Relaxed structures from a DFT study of an adlayer of NH3 on Pt(111)

They can include metastable forms and reference structures, such as a clean host or a free molecule. Learned potentials proposed many of the starting structures, and made any amorphous part.

A slab (H27N9Pt76), relaxed in rev-vdW-DF2 with the first 38 atoms held:
112
Lattice="12.1874 0 0 -6.0937 10.5546 0 0 0 22.5" pbc="T T F"
Pt 0 0 6
Pt 4.811 0.555 6
Pt 9.622 1.111 6
Pt 2.245 1.667 6
Pt 7.056 2.222 6
Pt -0.321 2.777 6
Pt 4.49 3.333 6
Pt 9.301 3.889 6
Pt 1.924 4.444 6
Pt 6.735 5 6
Pt -0.641 5.555 6
Pt 4.169 6.111 6
Pt -3.207 6.666 6
Pt 1.604 7.222 6
Pt 6.414 7.777 6
Pt -0.962 8.333 6
Pt 3.849 8.888 6
Pt -3.528 9.444 6
Pt 1.283 9.999 6
Pt 3.207 0.37 8.283
Pt 8.018 0.926 8.283
Pt 0.641 1.481 8.283
Pt 5.452 2.037 8.283
Pt 10.263 2.592 8.283
Pt 2.886 3.148 8.283
Pt 7.697 3.703 8.283
Pt 0.321 4.259 8.283
Pt 5.132 4.814 8.283
Pt -2.245 5.37 8.283
Pt 2.566 5.925 8.283
Pt 7.377 6.481 8.283
Pt 0 7.036 8.283
Pt 4.811 7.592 8.283
Pt -2.566 8.147 8.283
Pt 2.245 8.703 8.283
Pt -5.132 9.258 8.283
Pt -0.321 9.814 8.283
Pt 4.49 10.369 8.283
Pt 1.607 0.18 10.54
Pt 6.409 0.749 10.55
Pt 11.229 1.299 10.53
Pt 3.846 1.849 10.529
Pt 3.517 4.62 10.549
Pt 8.331 5.181 10.548
Pt 5.775 6.273 10.547
Pt -1.607 6.854 10.544
Pt 3.208 7.405 10.547
Pt 0.627 8.512 10.534
Pt 5.439 9.061 10.539
Pt 2.886 10.167 10.541
Pt 8.651 2.404 10.556
Pt 1.275 2.971 10.584
Pt 6.109 3.512 10.604
Pt -1.279 4.054 10.555
Pt 0.962 5.731 10.555
Pt -4.172 7.963 10.558
Pt -1.935 9.617 10.583
Pt 9.614 1.092 12.813
Pt 2.254 1.653 12.841
Pt 4.451 3.313 12.846
Pt 9.293 3.899 12.843
Pt -0.675 5.558 12.828
Pt 4.16 6.104 12.839
Pt -3.213 6.651 12.848
Pt 1.598 7.217 12.838
Pt 6.396 7.771 12.836
Pt 1.271 9.987 12.817
Pt 6.076 10.543 12.81
Pt 4.796 0.577 12.855
Pt 7.05 2.197 12.911
Pt -0.358 2.756 12.897
Pt 1.907 4.457 12.888
Pt 6.706 5.005 12.901
Pt -0.959 8.328 12.872
Pt 3.833 8.877 12.87
Pt -3.562 9.435 12.877
N 7.3 1.993 15.043
N -0.384 2.468 15.038
N 1.945 4.598 15.043
N -0.748 8.367 15.031
N 3.844 8.872 15.023
N -3.771 9.524 15.037
N 6.79 5.205 15.051
H 7.395 0.979 15.175
H 11.042 1.792 15.17
H 4.453 3.059 15.218
H -1.366 5.397 15.247
H 2.61 5.361 15.219
H 6.408 6.142 15.224
H 0.182 7.957 15.184
H -4.727 9.883 15.159
H 0.507 2.019 15.275
H 8.193 2.447 15.261
H 7.787 5.189 15.292
H 3.087 8.252 15.328
H 4.759 8.521 15.321
H -0.756 9.351 15.322
H 3.69 9.834 15.341
H 2.299 3.72 15.434
H 1.02 4.831 15.422
H -3.691 8.587 15.446
H -3.09 10.187 15.421
H -1.477 7.814 15.492
H 6.52 2.368 15.607
H -0.554 3.326 15.589
H 6.257 4.491 15.562
N 4.721 3 16.231
N -1.192 5.122 16.239
H 4.353 2.106 16.57
H -2.099 4.85 16.632
H 4.23 3.74 16.741
H -0.883 5.95 16.756

A slab (H27N9Pt76), relaxed in rev-vdW-DF2 with the first 38 atoms held:
112
Lattice="12.1874 0 0 -6.0937 10.5546 0 0 0 22.5" pbc="T T F"
Pt 0 0 6
Pt 4.811 0.555 6
Pt 9.622 1.111 6
Pt 2.245 1.667 6
Pt 7.056 2.222 6
Pt -0.321 2.777 6
Pt 4.49 3.333 6
Pt 9.301 3.889 6
Pt 1.924 4.444 6
Pt 6.735 5 6
Pt -0.641 5.555 6
Pt 4.169 6.111 6
Pt -3.207 6.666 6
Pt 1.604 7.222 6
Pt 6.414 7.777 6
Pt -0.962 8.333 6
Pt 3.849 8.888 6
Pt -3.528 9.444 6
Pt 1.283 9.999 6
Pt 3.207 0.37 8.283
Pt 8.018 0.926 8.283
Pt 0.641 1.481 8.283
Pt 5.452 2.037 8.283
Pt 10.263 2.592 8.283
Pt 2.886 3.148 8.283
Pt 7.697 3.703 8.283
Pt 0.321 4.259 8.283
Pt 5.132 4.814 8.283
Pt -2.245 5.37 8.283
Pt 2.566 5.925 8.283
Pt 7.377 6.481 8.283
Pt 0 7.036 8.283
Pt 4.811 7.592 8.283
Pt -2.566 8.147 8.283
Pt 2.245 8.703 8.283
Pt -5.132 9.258 8.283
Pt -0.321 9.814 8.283
Pt 4.49 10.369 8.283
Pt 1.592 0.192 10.546
Pt 6.413 0.745 10.543
Pt 3.837 1.852 10.546
Pt 6.095 3.508 10.541
Pt -1.288 4.059 10.543
Pt 8.341 5.187 10.544
Pt 5.76 6.292 10.542
Pt -1.622 6.845 10.545
Pt 0.649 8.501 10.531
Pt 5.446 9.076 10.524
Pt -1.934 9.633 10.517
Pt 2.886 10.181 10.548
Pt 11.216 1.304 10.598
Pt 8.652 2.387 10.597
Pt 1.278 2.948 10.577
Pt 3.525 4.636 10.554
Pt 0.961 5.739 10.554
Pt 3.196 7.387 10.592
Pt -4.169 7.945 10.551
Pt 4.799 0.526 12.833
Pt 4.463 3.337 12.83
Pt 6.737 4.996 12.823
Pt -0.656 5.562 12.805
Pt 6.396 7.795 12.819
Pt -0.995 8.358 12.793
Pt 3.853 8.889 12.836
Pt -3.537 9.444 12.821
Pt 1.252 9.992 12.83
Pt 9.602 1.095 12.9
Pt 2.242 1.666 12.879
Pt 7.014 2.226 12.882
Pt -0.35 2.782 12.89
Pt 9.277 3.909 12.854
Pt 1.92 4.458 12.861
Pt 4.17 6.104 12.888
Pt -3.229 6.678 12.906
Pt 1.549 7.244 12.906
Pt 6.1 10.508 12.871
N 2.446 1.503 15.035
N 6.789 2.298 15.036
N 4.461 6.062 15.04
N -3.139 6.603 15.039
N 9.637 0.733 15.066
N -0.365 3.119 15.053
H 5.422 5.703 15.13
N 1.428 7.277 15.053
H 8.87 0.065 15.214
H 10.533 0.25 15.217
H 3.302 0.946 15.155
H 5.87 2.743 15.158
H -1.252 3.613 15.218
H 0.418 3.769 15.202
H -5.095 9.059 15.24
H -1.113 9.281 15.204
H 8.765 5.65 15.286
H -2.159 6.752 15.304
H 1.637 1 15.413
H 6.774 1.347 15.418
H 2.561 2.434 15.446
H 7.525 2.88 15.448
H 1.492 6.305 15.372
H 4.41 7.017 15.407
H 0.549 7.704 15.398
H 2.221 7.828 15.397
H 3.797 5.427 15.493
H -3.752 7.302 15.499
H 9.541 1.553 15.674
H -0.282 2.29 15.65
N -4.92 8.775 16.224
N -0.99 8.949 16.181
H 6.354 8.552 16.629
H -1.93 8.829 16.57
H -4.566 9.594 16.727
H -0.549 9.712 16.704

A slab (H27N9Pt76), relaxed in rev-vdW-DF2 with the first 38 atoms held:
112
Lattice="12.1874 0 0 -6.0937 10.5546 0 0 0 22.5" pbc="T T F"
Pt 0 0 6
Pt 4.811 0.555 6
Pt 9.622 1.111 6
Pt 2.245 1.667 6
Pt 7.056 2.222 6
Pt -0.321 2.777 6
Pt 4.49 3.333 6
Pt 9.301 3.889 6
Pt 1.924 4.444 6
Pt 6.735 5 6
Pt -0.641 5.555 6
Pt 4.169 6.111 6
Pt -3.207 6.666 6
Pt 1.604 7.222 6
Pt 6.414 7.777 6
Pt -0.962 8.333 6
Pt 3.849 8.888 6
Pt -3.528 9.444 6
Pt 1.283 9.999 6
Pt 3.207 0.37 8.283
Pt 8.018 0.926 8.283
Pt 0.641 1.481 8.283
Pt 5.452 2.037 8.283
Pt 10.263 2.592 8.283
Pt 2.886 3.148 8.283
Pt 7.697 3.703 8.283
Pt 0.321 4.259 8.283
Pt 5.132 4.814 8.283
Pt -2.245 5.37 8.283
Pt 2.566 5.925 8.283
Pt 7.377 6.481 8.283
Pt 0 7.036 8.283
Pt 4.811 7.592 8.283
Pt -2.566 8.147 8.283
Pt 2.245 8.703 8.283
Pt -5.132 9.258 8.283
Pt -0.321 9.814 8.283
Pt 4.49 10.369 8.283
Pt 1.596 0.185 10.546
Pt 6.41 0.748 10.539
Pt 11.214 1.294 10.52
Pt 1.29 2.956 10.534
Pt -1.295 4.065 10.537
Pt 0.973 5.746 10.547
Pt -1.607 6.842 10.548
Pt 0.656 8.499 10.534
Pt 5.449 9.061 10.54
Pt -1.93 9.625 10.516
Pt 2.884 10.175 10.518
Pt 3.833 1.842 10.555
Pt 8.636 2.415 10.585
Pt 6.098 3.518 10.554
Pt 3.533 4.633 10.551
Pt 8.353 5.184 10.613
Pt 5.774 6.301 10.585
Pt 3.215 7.385 10.612
Pt -4.179 7.944 10.57
Pt 12.17 0.013 12.82
Pt 4.8 0.527 12.848
Pt 9.642 1.073 12.82
Pt -0.321 2.761 12.807
Pt 4.479 3.317 12.813
Pt 1.901 4.429 12.845
Pt -0.625 5.533 12.827
Pt -0.977 8.366 12.79
Pt -3.518 9.47 12.836
Pt 1.282 10.002 12.81
Pt 2.243 1.666 12.876
Pt 7.039 2.196 12.902
Pt 9.308 3.87 12.908
Pt 6.725 4.975 12.881
Pt 4.137 6.11 12.909
Pt -3.199 6.665 12.889
Pt 1.55 7.234 12.907
Pt 6.4 7.789 12.889
Pt 3.823 8.925 12.859
N 2.137 1.65 15.028
N 6.822 2.137 15.046
N -2.931 6.889 15.037
N 1.506 7.301 15.049
N 9.628 3.642 15.061
H 5.213 5.269 15.134
N 4.272 5.686 15.084
N 6.285 8.164 15.053
H 5.906 1.689 15.169
H -1.612 4.01 15.215
H 3.573 4.948 15.235
H -1.976 6.568 15.239
H -2.983 7.905 15.186
H 5.346 8.575 15.159
H 6.984 8.896 15.229
H -0.669 9.635 15.206
H 3.042 10.538 15.191
H 1.24 1.214 15.267
H 2.164 2.623 15.349
H 9.631 2.633 15.254
H 2.418 7.677 15.327
H 2.927 1.107 15.388
H 6.766 3.107 15.373
H 1.382 6.34 15.383
H 0.763 7.918 15.432
H 7.563 1.597 15.531
H -3.626 6.389 15.602
H 8.946 4.115 15.662
H 6.418 7.361 15.676
H 4.164 6.441 15.772
N 8.97 0.261 16.18
N -0.439 9.386 16.189
H 9.895 0.355 16.61
H 2.413 10.023 16.636
H -0.003 10.212 16.61
H -1.327 9.243 16.677
